Relaxed structures from a DFT study of an ordered monolayer of the aminosilane C6H17NSi (O-H* + R-SiMe2(NMe2) → O-SiMe2R* + HNMe2, R = ethyl) on hydroxylated α-Al2O3(0001), with 15.3 bridging OH per nm²

They can include metastable forms, forms that only their symmetry keeps from distorting, and reference structures, such as a clean host or a free molecule. Many lattices were held, and may come from another functional. Learned potentials proposed many of the starting structures, and made any amorphous part.

A free molecule (6 C, 17 H, 1 N and 1 Si atoms), relaxed in rev-vdW-DF2:
25
pbc="F F F"
C -1.2 -0.42 -2.213
N 0.002 0.068 -1.555
C 1.21 -0.416 -2.207
Si -0.002 0.388 0.162
C 1.534 1.386 0.588
C -1.541 1.385 0.58
C -0.003 -1.211 1.177
C -0.001 -1.015 2.701
H -2.1 -0.009 -1.735
H -1.212 -0.107 -3.274
H -1.279 -1.529 -2.198
H 1.296 -1.525 -2.187
H 1.223 -0.108 -3.269
H 2.106 0.003 -1.728
H 1.485 1.726 1.635
H 1.616 2.279 -0.051
H 2.462 0.802 0.479
H -1.62 2.278 -0.06
H -1.498 1.726 1.627
H -2.468 0.801 0.466
H 0.877 -1.809 0.874
H -0.884 -1.808 0.876
H 0.885 -0.451 3.034
H 0.002 -1.976 3.241
H -0.889 -0.457 3.037

A free molecule (6 C, 17 H, 1 N and 1 Si atoms), relaxed in rev-vdW-DF2:
25
pbc="F F F"
C 1.671 -0.168 -1.822
N 0.291 -0.418 -1.432
C -0.611 -0.328 -2.57
Si -0.262 0.053 0.159
C -1.947 -0.726 0.458
C -0.422 1.927 0.33
C 0.98 -0.578 1.434
C 0.56 -0.313 2.889
H 2.351 -0.299 -0.969
H 1.981 -0.883 -2.607
H 1.825 0.854 -2.232
H -1.64 -0.578 -2.274
H -0.622 0.683 -3.034
H -0.307 -1.043 -3.356
H -1.91 -1.82 0.339
H -2.285 -0.509 1.485
H -2.718 -0.332 -0.222
H 0.549 2.426 0.175
H -0.79 2.219 1.327
H -1.128 2.333 -0.413
H 1.963 -0.11 1.248
H 1.123 -1.662 1.269
H 0.426 0.763 3.081
H 1.313 -0.681 3.604
H -0.391 -0.811 3.134

A free molecule (6 C, 17 H, 1 N and 1 Si atoms), relaxed in rev-vdW-DF2:
25
pbc="F F F"
C -0.518 -1.265 1.839
N 0.267 -0.212 1.223
C 0.359 0.97 2.063
Si 0.554 -0.08 -0.491
C 0.421 -1.793 -1.253
C 2.28 0.61 -0.781
C -0.694 1.082 -1.314
C -2.158 0.688 -1.068
H -0.073 -1.567 2.807
H -0.556 -2.155 1.197
H -1.564 -0.949 2.046
H 0.834 0.728 3.033
H 0.969 1.749 1.581
H -0.637 1.41 2.285
H -0.602 -2.197 -1.225
H 0.724 -1.743 -2.312
H 1.085 -2.512 -0.75
H 2.48 0.706 -1.86
H 2.411 1.609 -0.336
H 3.046 -0.053 -0.35
H -0.484 1.128 -2.399
H -0.513 2.106 -0.936
H -2.863 1.394 -1.536
H -2.381 -0.312 -1.474
H -2.386 0.66 0.01

A free molecule (6 C, 17 H, 1 N and 1 Si atoms), relaxed in rev-vdW-DF2:
25
pbc="F F F"
C 0.418 0.141 2.514
N 0.636 -0.319 1.152
C 2.047 -0.347 0.809
Si -0.617 -0.081 -0.041
C -2.179 -0.939 0.562
C -1.01 1.748 -0.303
C -0.071 -0.85 -1.678
C 0.773 0.035 -2.609
H 0.787 1.177 2.68
H 0.944 -0.513 3.235
H -0.653 0.12 2.768
H 2.6 -0.993 1.518
H 2.521 0.659 0.848
H 2.197 -0.757 -0.199
H -2.532 -0.54 1.526
H -2.996 -0.8 -0.166
H -2.011 -2.02 0.686
H -1.78 1.89 -1.08
H -0.117 2.313 -0.612
H -1.39 2.206 0.624
H 0.454 -1.799 -1.462
H -0.998 -1.147 -2.203
H 1.718 0.35 -2.139
H 0.23 0.953 -2.885
H 1.03 -0.488 -3.544

A slab (21 Al, 8 C, 29 H, 36 O and 2 Si atoms), relaxed in rev-vdW-DF2 with the first 15 atoms held:
96
Lattice="2.6948 7.7793 0 -5.3896 6.2234 0 0 0 30" pbc="T T F"
Al -0.897 4.668 1
Al -5.389 6.224 1
Al -1.796 9.335 1
O -0.621 3.009 1.137
O -2.472 5.258 1.137
O 0.401 5.737 1.137
O -4.091 7.293 1.137
O -1.519 7.677 1.137
O 1.121 8.369 1.137
O -3.37 9.925 1.137
O -0.498 10.404 1.137
O -2.417 12.344 1.137
Al 0.899 2.594 2.002
Al -3.592 4.149 2.002
Al 0.001 7.261 2.002
Al -1.796 2.075 2.3
Al 1.798 5.188 2.3
Al -2.695 6.743 2.302
O -0.215 1.622 3.302
O -2.194 3.67 3.287
O 0.622 4.046 3.294
O -3.878 5.602 3.307
O -1.115 6.292 3.302
O 1.401 6.781 3.295
O -3.089 8.336 3.298
O -0.284 8.711 3.302
O -2.018 10.964 3.303
Al -0.894 4.663 4.167
Al 2.692 7.781 4.191
Al -1.796 9.341 4.184
Al -3.596 4.158 4.643
Al -0.004 7.259 4.641
Al -4.482 8.811 4.639
O -0.622 3.237 5.477
O -2.279 5.148 5.495
O 0.242 5.638 5.505
O -4.26 7.189 5.522
O -1.534 7.898 5.523
O 1.31 8.246 5.502
O -3.181 9.802 5.512
O -0.679 10.299 5.481
O -2.433 12.573 5.531
Al -1.793 2.079 6.395
Al -2.68 6.739 6.469
Al -3.573 11.4 6.451
Al -0.902 4.686 6.746
Al 2.67 7.789 6.804
Al -1.81 9.335 6.787
O -0.406 1.587 7.613
H 0.339 2.232 7.61
O 0.652 4.192 7.584
O -3.837 5.788 7.604
O -1.27 6.213 7.644
H -0.553 6.889 7.648
O -0.231 8.866 7.567
O -2.183 10.893 7.633
O -2.052 3.576 7.659
H -1.421 11.518 7.658
O 1.615 6.701 7.878
O -2.845 8.246 7.857
H -1.673 3.259 8.499
H 0.775 4.464 8.509
H -3.624 5.841 8.547
H -0.071 9.082 8.499
Si -2.889 8.261 9.53
Si 1.616 6.683 9.552
H 0.088 2.896 9.713
H 1.176 9.139 9.821
H -0.401 5.128 9.87
H -1.336 12.171 9.903
H 0.288 1.189 9.961
H -2.332 5.77 9.975
H -0.968 9.876 10.022
H -2.52 10.583 9.965
H -0.225 8.133 10.15
C -4.642 8.374 10.159
C 0.571 5.324 10.337
C 0.848 8.222 10.326
C -2.002 9.705 10.341
C -2.118 12.732 10.427
H 1.107 4.387 10.474
C -2.264 6.744 10.468
H -4.42 5.928 10.702
H -1.22 6.872 10.747
H 0.762 2.298 11.251
H 0.365 5.683 11.36
H -2.822 6.69 11.417
H -2.31 12.215 11.379
C 1.081 8.354 11.84
C -2.071 9.652 11.876
H 2.146 8.292 12.108
H 0.708 9.319 12.218
H -3.105 9.769 12.241
H -1.69 8.704 12.286
H -1.476 10.46 12.333
H 0.559 7.563 12.404

A slab (21 Al, 8 C, 29 H, 36 O and 2 Si atoms), relaxed in rev-vdW-DF2 with the first 15 atoms held:
96
Lattice="2.6948 7.7793 0 -5.3896 6.2234 0 0 0 30" pbc="T T F"
Al -0.897 4.668 1
Al -5.389 6.224 1
Al -1.796 9.335 1
O -0.621 3.009 1.137
O -2.472 5.258 1.137
O 0.401 5.737 1.137
O -4.091 7.293 1.137
O -1.519 7.677 1.137
O 1.121 8.369 1.137
O -3.37 9.925 1.137
O -0.498 10.404 1.137
O -2.417 12.344 1.137
Al 0.899 2.594 2.002
Al -3.592 4.149 2.002
Al 0.001 7.261 2.002
Al -2.694 6.743 2.299
Al 0.897 9.854 2.301
Al -3.592 11.409 2.302
O -0.221 1.626 3.298
O -2.196 3.663 3.302
O 0.615 4.047 3.296
O -3.875 5.601 3.286
O -1.115 6.293 3.303
O 1.397 6.782 3.298
O -3.091 8.337 3.301
O -0.285 8.714 3.297
O -2.012 10.955 3.309
Al -0.902 4.666 4.182
Al -5.384 6.224 4.165
Al -1.797 9.331 4.194
Al 0.897 2.603 4.639
Al -0.001 7.263 4.64
Al -0.901 11.924 4.644
O -0.614 3.243 5.512
O -2.292 5.153 5.487
O 0.219 5.62 5.507
O -4.281 7.183 5.48
O -1.507 7.913 5.519
O 1.278 8.277 5.513
O -3.196 9.819 5.515
O -0.672 10.279 5.532
O -2.426 12.576 5.484
Al 1.791 5.19 6.445
Al -2.702 6.749 6.411
Al -1.784 2.094 6.452
Al 2.667 7.801 6.745
Al -0.906 4.701 6.781
Al -1.796 9.358 6.811
O -0.422 1.557 7.634
O -2.085 3.582 7.602
O -3.882 5.764 7.623
O -1.334 6.257 7.624
O 1.489 6.706 7.594
H -0.552 6.858 7.646
O -3.005 8.248 7.615
O -2.216 10.926 7.617
H -1.463 11.563 7.648
H 0.358 2.161 7.653
O 0.579 4.298 7.803
O -0.368 8.954 7.951
H -1.918 3.342 8.528
H -3.721 6.024 8.545
H 1.772 6.445 8.488
H -2.663 7.982 8.488
Si 0.659 4.27 9.475
Si -0.286 8.922 9.629
H -4.204 8.012 9.734
H 2.083 8.116 9.79
H -1.743 4.864 9.867
H -0.7 6.207 9.953
H -2.396 10.478 9.993
H -0.627 11.455 10.009
H -2.769 12.169 9.954
H -0.469 2.2 10.068
H -2.273 7.26 10.081
C 0.552 2.551 10.187
H 0.902 6.9 10.227
C -3.174 11.192 10.235
C -0.777 5.174 10.279
C 1.159 7.95 10.357
C -1.764 8.125 10.526
C -0.204 10.588 10.527
H -1.883 3.049 10.838
H -2.515 8.854 10.826
H 0.776 2.592 11.265
H -3.314 11.201 11.332
H -1.323 7.744 11.462
H -0.78 10.462 11.459
C -0.789 5.109 11.814
C 1.398 8.167 11.861
H -1.022 1.423 12.105
H -0.762 4.079 12.203
H -1.697 5.58 12.229
H 0.078 5.632 12.247
H 2.219 7.522 12.219
H 0.509 7.919 12.46

A slab (21 Al, 8 C, 29 H, 36 O and 2 Si atoms), relaxed in rev-vdW-DF2 with the first 15 atoms held:
96
Lattice="2.6948 7.7793 0 -5.3896 6.2234 0 0 0 30" pbc="T T F"
Al -0.897 4.668 1
Al -5.389 6.224 1
Al -1.796 9.335 1
O -0.621 3.009 1.137
O -2.472 5.258 1.137
O 0.401 5.737 1.137
O -4.091 7.293 1.137
O -1.519 7.677 1.137
O 1.121 8.369 1.137
O -3.37 9.925 1.137
O -0.498 10.404 1.137
O -2.417 12.344 1.137
Al 0.899 2.594 2.002
Al -3.592 4.149 2.002
Al 0.001 7.261 2.002
Al -1.797 2.074 2.303
Al -2.695 6.743 2.301
Al -3.592 11.41 2.301
O -0.217 1.621 3.303
O -2.196 3.668 3.302
O 0.617 4.045 3.287
O -3.876 5.602 3.293
O -1.121 6.295 3.298
O 1.398 6.782 3.298
O -3.093 8.331 3.303
O -0.286 8.715 3.3
O -2.01 10.958 3.307
Al -0.894 4.669 4.167
Al -5.388 6.221 4.18
Al -1.801 9.332 4.194
Al -3.592 4.149 4.643
Al -0.007 7.271 4.64
Al -4.491 8.815 4.642
O -0.623 3.239 5.489
O -2.311 5.164 5.511
O 0.208 5.624 5.474
O -4.273 7.173 5.518
O -1.508 7.91 5.532
O 1.289 8.274 5.511
O -3.185 9.82 5.489
O -0.676 10.284 5.53
O -2.413 12.577 5.5
Al 1.79 5.187 6.404
Al -1.79 2.084 6.45
Al -2.7 6.755 6.468
Al -0.923 4.698 6.744
Al -0.013 0.02 6.776
Al -1.794 9.366 6.808
O -0.428 1.564 7.649
O -2.085 3.585 7.594
O 0.608 4.211 7.628
O -1.318 6.228 7.65
O 1.462 6.695 7.566
O -2.994 8.262 7.603
O -2.234 10.929 7.633
H -1.451 11.528 7.646
H 0.33 2.198 7.663
H -0.54 6.835 7.662
O -3.921 5.841 7.826
O -0.343 8.971 7.906
H -1.782 3.313 8.477
H 0.755 4.497 8.544
H 1.738 6.448 8.464
H -2.847 8.048 8.539
Si -3.862 5.82 9.5
Si -0.285 8.943 9.583
H -1.499 5.046 9.838
H 0.196 6.451 9.834
H -2.968 11.839 9.827
H -4.376 8.296 9.873
H -2.675 9.831 9.886
H -0.921 2.738 9.95
H -2.706 3.793 9.977
H 1.847 7.286 10.099
H -1.411 6.889 10.215
C -2.706 12.827 10.223
C -2.481 4.818 10.266
C -1.49 1.943 10.442
C -0.384 7.218 10.357
C -3.826 7.49 10.367
C -1.73 9.812 10.437
H -2.817 7.837 10.575
H -0.768 1.167 10.681
H -1.469 10.842 10.668
H -2.565 12.709 11.309
H -1.856 2.338 11.403
H -4.284 7.341 11.359
H -1.897 9.323 11.41
C -2.461 4.891 11.802
C -0.066 7.21 11.865
H 0.885 7.703 12.109
H -3.339 4.39 12.242
H -1.569 4.395 12.215
H -2.458 5.925 12.178
H -0.003 6.181 12.252
H -0.85 7.725 12.444

A slab (28 Al, 8 C, 32 H, 48 O and 2 Si atoms), relaxed in rev-vdW-DF2 with the first 20 atoms held:
118
Lattice="-8.9827 3.1117 0 -2.6948 -7.7793 0 0 0 30" pbc="T T F"
Al -3.592 -3.111 1
Al -8.084 -1.556 1
Al 0.001 0 1
Al -4.49 1.556 1
O -4.269 -7.189 1.137
O -8.76 -5.633 1.137
O -5.887 -5.154 1.137
O -3.316 -4.77 1.137
O -10.379 -3.598 1.137
O -7.807 -3.214 1.137
O -5.167 -2.522 1.137
O -2.294 -2.043 1.137
O -9.658 -0.966 1.137
O -6.785 -0.487 1.137
O -4.214 -0.102 1.137
O -8.705 1.453 1.137
Al -1.796 -5.186 2.002
Al -6.287 -3.63 2.002
Al -2.694 -0.518 2.002
Al -7.185 1.038 2.002
Al -4.492 -5.705 2.301
Al -8.98 -4.147 2.303
Al -5.391 -1.037 2.301
Al -9.879 0.519 2.298
O -2.91 -6.16 3.302
O -7.401 -4.6 3.314
O -4.893 -4.117 3.292
O -2.076 -3.735 3.29
O -9.379 -2.555 3.301
O -6.578 -2.183 3.302
O -3.811 -1.485 3.29
O -1.294 -0.992 3.294
O -8.305 0.069 3.298
O -5.784 0.554 3.299
O -2.978 0.936 3.303
O -7.463 2.492 3.295
Al -3.596 -3.113 4.159
Al -8.086 -1.552 4.192
Al -4.493 1.552 4.195
Al -8.975 3.11 4.173
Al -1.799 -5.184 4.64
Al -2.692 -0.512 4.635
Al -7.182 1.038 4.639
Al -6.299 -3.635 4.653
O -4.1 -7.287 5.527
O -6.064 -5.279 5.536
O -3.324 -4.548 5.484
O -10.551 -3.693 5.522
O -7.833 -2.996 5.541
O -4.981 -2.621 5.468
O -2.474 -2.148 5.473
O -9.476 -1.085 5.517
O -6.981 -0.598 5.491
O -4.198 0.121 5.523
O -8.708 1.688 5.481
O -5.872 2.03 5.502
Al -5.394 -1.038 6.416
Al -9.875 0.525 6.408
Al -4.487 -5.692 6.466
Al -8.974 -4.172 6.464
Al -3.61 -3.083 6.73
Al -2.714 -7.746 6.761
Al -7.181 -6.222 6.81
Al -8.118 -1.547 6.813
H -2.377 -5.537 7.647
O -10.159 -5.115 7.608
O -4.767 -4.189 7.593
O -2.068 -3.574 7.576
O -6.531 -2.026 7.578
O -1.173 -1.103 7.62
O -5.691 0.449 7.618
O -3.103 -6.206 7.666
O -7.598 -4.672 7.664
H -6.849 -4.029 7.664
O -3.997 -1.566 7.657
H -3.215 -0.966 7.669
O -8.497 0.023 7.668
H -7.719 0.633 7.664
O -5.711 -6.628 7.887
O -9.172 -2.614 7.904
H -9.964 -4.94 8.542
H -4.548 -4.385 8.518
H -1.951 -3.323 8.506
H -6.339 -1.864 8.513
H -0.81 -1.393 8.475
H -5.424 0.181 8.514
Si -5.619 -6.693 9.56
Si -9.155 -2.56 9.574
H -3.224 -7.416 9.791
H -2.544 -4.923 9.769
H -8.499 -4.955 9.927
H -6.248 -4.309 9.87
H -7.488 -0.716 9.93
H -4.51 -0.817 9.951
H -1.41 -3.609 10.193
H -1.652 -0.975 10.243
H -4.533 -4.53 10.265
H -6.709 -2.3 10.302
C -10.604 -1.579 10.323
C -1.477 0.114 10.282
H -5.368 0.728 10.324
C -5.54 -4.977 10.386
H -10.226 -4.748 10.394
C -9.229 -4.272 10.383
C -7.647 -1.722 10.351
C -4.399 0.202 10.359
H -8.951 -4.145 11.443
H -7.861 -1.595 11.426
H -4.155 0.087 11.429
H -1.394 0.379 11.351
C -1.85 -4.951 11.822
C -5.85 -4.993 11.893
H -2.133 -5.998 12.009
H -6.875 -5.34 12.091
H -2.66 -4.316 12.219
H -5.752 -3.986 12.331
H -5.164 -5.655 12.447
H -9.933 -1.628 12.421

A slab (28 Al, 8 C, 32 H, 48 O and 2 Si atoms), relaxed in rev-vdW-DF2 with the first 20 atoms held:
118
Lattice="8.9827 -3.1117 0 -1.7965 9.3351 0 0 0 30" pbc="T T F"
Al 4.492 -1.556 1
Al 0.001 0 1
Al 3.594 3.112 1
Al -0.897 4.668 1
O 7.409 -2.522 1.137
O 2.917 -0.966 1.137
O 5.79 -0.487 1.137
O 8.362 -0.103 1.137
O 1.299 1.069 1.137
O 3.871 1.453 1.137
O 6.511 2.146 1.137
O 2.019 3.702 1.137
O 4.892 4.181 1.137
O 7.464 4.565 1.137
O 0.401 5.737 1.137
O 2.972 6.121 1.137
Al 5.39 1.038 2.002
Al 0.899 2.593 2.002
Al 4.492 5.705 2.002
Al 0.001 7.261 2.002
Al 7.186 -1.038 2.301
Al 2.696 0.519 2.299
Al 6.287 3.63 2.302
Al 1.799 5.188 2.303
O 4.269 0.07 3.303
O 6.787 0.561 3.297
O -0.216 1.626 3.287
O 2.303 2.113 3.296
O 5.107 2.49 3.302
O 0.621 4.049 3.295
O 3.379 4.737 3.314
O 5.886 5.219 3.293
O -1.115 6.287 3.302
O 1.4 6.781 3.301
O 4.201 7.154 3.302
O -0.279 8.711 3.292
Al 4.489 -1.552 4.193
Al 3.594 3.108 4.192
Al -0.893 4.666 4.174
Al 7.185 6.222 4.162
Al 5.391 1.038 4.64
Al 0.904 2.599 4.634
Al -0.004 7.262 4.641
Al 4.483 5.701 4.651
O 7.598 -2.619 5.469
O 5.596 -0.598 5.492
O 8.356 0.131 5.477
O 1.119 0.963 5.478
O 3.888 1.676 5.525
O 6.678 2.047 5.527
O 2.215 3.586 5.498
O 4.718 4.058 5.534
O 7.456 4.791 5.486
O 0.228 5.641 5.52
O 2.948 6.337 5.54
O 1.302 8.247 5.521
Al 7.186 -1.031 6.403
Al 2.698 0.517 6.423
Al 6.295 3.648 6.465
Al 1.805 5.161 6.464
Al 8.966 -3.07 6.74
Al 8.064 1.587 6.759
Al 3.601 3.114 6.804
Al 2.664 7.775 6.811
O 6.051 -2.022 7.575
O 1.522 -0.47 7.587
O 6.913 0.456 7.623
O 2.395 2.005 7.616
O 0.62 4.21 7.594
O 6.014 5.153 7.593
H -0.581 6.915 7.641
O 8.575 -1.545 7.662
O 4.083 0.004 7.67
H 4.871 0.597 7.665
H 0.365 2.182 7.671
O 7.679 3.131 7.659
O 3.183 4.66 7.662
H 3.932 5.304 7.66
O 5.075 2.715 7.883
O 1.608 6.706 7.899
H 6.262 -1.865 8.508
H 1.645 -0.244 8.522
H 7.276 0.157 8.476
H 2.666 1.747 8.513
H 0.815 4.337 8.535
H 6.215 4.958 8.522
Si 5.171 2.703 9.557
Si 1.6 6.754 9.57
H 5.062 -0.751 9.836
H 7.538 2.03 9.755
H -0.826 7.37 9.844
H 2.225 4.374 9.855
H 4.45 5.074 9.889
H 3.521 0.857 9.995
H 6.468 0.671 10.155
H 2.004 -0.564 10.295
C 6.63 1.751 10.307
H 2.717 2.448 10.273
H 0.503 4.6 10.266
C 3.091 7.625 10.342
C 0.12 7.672 10.31
C 3.66 1.886 10.361
C 5.204 4.424 10.35
H 6.175 4.949 10.357
C 1.516 5.033 10.381
H 4.023 7.037 10.354
H 4.648 -1.484 11.396
H 3.869 1.809 11.443
H 4.931 4.294 11.411
H 0.067 7.398 11.378
C 6.821 1.999 11.813
C 1.841 5.043 11.885
H 7.035 3.056 12.032
H 2.86 5.41 12.077
H 7.661 1.405 12.209
H 1.77 4.029 12.314
H 5.928 1.716 12.394
H 1.146 5.683 12.452

A slab (28 Al, 8 C, 32 H, 48 O and 2 Si atoms), relaxed in rev-vdW-DF2 with the first 20 atoms held:
118
Lattice="-8.9827 3.1117 0 -2.6948 -7.7793 0 0 0 30" pbc="T T F"
Al -3.592 -3.111 1
Al -8.084 -1.556 1
Al 0.001 0 1
Al -4.49 1.556 1
O -4.269 -7.189 1.137
O -8.76 -5.633 1.137
O -5.887 -5.154 1.137
O -3.316 -4.77 1.137
O -10.379 -3.598 1.137
O -7.807 -3.214 1.137
O -5.167 -2.522 1.137
O -2.294 -2.043 1.137
O -9.658 -0.966 1.137
O -6.785 -0.487 1.137
O -4.214 -0.102 1.137
O -8.705 1.453 1.137
Al -1.796 -5.186 2.002
Al -6.287 -3.63 2.002
Al -2.694 -0.518 2.002
Al -7.185 1.038 2.002
Al -4.492 -5.706 2.3
Al -8.981 -4.146 2.303
Al -5.392 -1.037 2.3
Al -9.878 0.519 2.297
O -2.911 -6.159 3.305
O -7.4 -4.6 3.313
O -4.893 -4.117 3.295
O -2.076 -3.738 3.291
O -9.377 -2.557 3.303
O -6.578 -2.185 3.304
O -3.811 -1.485 3.29
O -1.293 -0.99 3.292
O -8.306 0.068 3.296
O -5.784 0.554 3.296
O -2.977 0.938 3.303
O -7.462 2.493 3.293
Al -11.666 -4.67 4.175
Al -3.595 -3.113 4.155
Al -8.088 -1.551 4.199
Al -4.495 1.554 4.191
Al -1.797 -5.185 4.644
Al -6.299 -3.632 4.649
Al -2.686 -0.514 4.63
Al -7.183 1.037 4.64
O -4.103 -7.285 5.527
O -6.069 -5.269 5.547
O -3.33 -4.547 5.494
O -10.555 -3.692 5.526
O -4.979 -2.623 5.476
O -2.459 -2.155 5.461
O -9.469 -1.097 5.517
O -6.98 -0.602 5.484
O -4.194 0.124 5.51
O -8.707 1.69 5.479
O -5.873 2.03 5.499
O -7.824 -3.011 5.552
Al -5.388 -1.022 6.41
Al -9.854 0.512 6.407
Al -4.501 -5.69 6.465
Al -8.978 -4.172 6.476
Al -3.584 -3.07 6.717
Al -2.721 -7.739 6.764
Al -8.079 -1.571 6.831
Al -4.497 1.528 6.805
H -2.381 -5.523 7.642
O -10.171 -5.106 7.614
O -4.804 -4.128 7.625
O -2.064 -3.585 7.575
O -6.488 -1.918 7.643
O -3.96 -1.548 7.626
O -1.169 -1.109 7.615
H -3.166 -0.966 7.641
O -5.705 0.449 7.594
O -3.117 -6.182 7.66
O -7.627 -4.728 7.691
H -6.803 -4.206 7.705
O -8.487 0.009 7.656
H -7.703 0.611 7.667
O -5.701 -6.605 7.872
H -6.041 -2.755 7.873
O -9.144 -2.634 7.901
H -4.523 -4.37 8.527
H -1.937 -3.345 8.507
H -0.817 -1.39 8.478
H -5.538 0.085 8.479
H -9.972 -4.946 8.55
Si -5.63 -6.7 9.553
Si -9.125 -2.565 9.58
H -3.23 -7.419 9.782
H -2.53 -4.941 9.763
H -8.509 -4.978 9.938
H -6.255 -4.306 9.909
H -4.55 -0.809 9.881
H -7.528 -0.699 9.969
H -1.399 -3.618 10.175
H -6.67 -2.239 10.18
H -1.66 -0.982 10.228
H -4.534 -4.542 10.276
C -7.626 -1.727 10.349
C -10.589 -1.588 10.312
C -1.485 0.107 10.268
C -4.418 0.195 10.32
H -5.374 0.74 10.289
C -5.542 -4.99 10.395
H -10.233 -4.741 10.395
C -9.229 -4.28 10.386
H -1.404 0.368 11.338
H -8.954 -4.155 11.447
H -7.797 -1.679 11.439
H -4.183 0.047 11.388
C -1.834 -4.944 11.814
C -5.842 -5.029 11.905
H -2.118 -5.989 12.012
H -6.865 -5.383 12.102
H -2.642 -4.305 12.206
H -5.15 -5.695 12.446
H -5.747 -4.026 12.352
H -9.914 -1.617 12.408

A slab (28 Al, 12 H and 48 O atoms), relaxed in rev-vdW-DF2 with the first 20 atoms held:
88
Lattice="-8.9827 3.1117 0 -2.6948 -7.7793 0 0 0 30" pbc="T T F"
Al -3.592 -3.111 1
Al -8.084 -1.556 1
Al 0.001 0 1
Al -4.49 1.556 1
O -4.269 -7.189 1.137
O -8.76 -5.633 1.137
O -5.887 -5.154 1.137
O -3.316 -4.77 1.137
O -10.379 -3.598 1.137
O -7.807 -3.214 1.137
O -5.167 -2.522 1.137
O -2.294 -2.043 1.137
O -9.658 -0.966 1.137
O -6.785 -0.487 1.137
O -4.214 -0.102 1.137
O -8.705 1.453 1.137
Al -1.796 -5.186 2.002
Al -6.287 -3.63 2.002
Al -2.694 -0.518 2.002
Al -7.185 1.038 2.002
Al -4.491 -5.704 2.301
Al -8.982 -4.148 2.301
Al -0.898 -2.593 2.302
Al -5.389 -1.037 2.301
O -2.913 -6.157 3.3
O -7.404 -4.602 3.299
O -4.89 -4.112 3.298
O -2.079 -3.734 3.299
O -9.381 -2.554 3.297
O -6.569 -2.179 3.298
O -3.812 -1.49 3.299
O -1.295 -0.999 3.297
O -8.302 0.066 3.3
O -5.788 0.556 3.297
O -2.976 0.933 3.298
O -7.468 2.489 3.297
Al -3.593 -3.113 4.18
Al -8.083 -1.558 4.182
Al -4.491 1.554 4.181
Al -8.981 3.111 4.181
Al -1.799 -5.185 4.641
Al -6.291 -3.631 4.641
Al -2.696 -0.517 4.641
Al -7.189 1.038 4.641
O -6.072 -5.262 5.505
O -3.32 -4.547 5.503
O -10.564 -3.704 5.505
O -7.812 -2.991 5.502
O -4.984 -2.632 5.506
O -2.479 -2.147 5.507
O -9.475 -1.076 5.508
O -6.971 -0.593 5.506
O -4.217 0.121 5.503
O -1.389 0.479 5.507
O -8.71 1.675 5.502
O -5.881 2.036 5.505
Al -4.488 -5.706 6.437
Al -8.981 -4.151 6.435
Al -5.389 -1.039 6.435
Al -9.878 0.518 6.436
Al -2.717 -7.757 6.779
Al -7.206 -6.202 6.778
Al -3.615 -3.089 6.779
Al -8.109 -1.536 6.78
O -5.659 -6.698 7.621
O -10.153 -5.138 7.625
O -2.07 -3.581 7.628
O -6.561 -2.028 7.624
O -3.111 -6.228 7.691
H -2.346 -5.604 7.717
O -7.602 -4.672 7.69
O -4.752 -4.222 7.672
H -6.839 -4.044 7.71
O -9.246 -2.668 7.668
O -4.013 -1.56 7.69
O -1.156 -1.111 7.675
H -3.253 -0.93 7.715
O -8.499 -0.005 7.691
O -5.652 0.447 7.67
H -7.732 0.617 7.713
H -5.472 -6.465 8.543
H -9.967 -4.896 8.546
H -4.363 -4.514 8.516
H -1.891 -3.329 8.547
H -8.862 -2.95 8.517
H -6.367 -1.805 8.547
H -0.751 -1.409 8.508
H -5.272 0.159 8.518
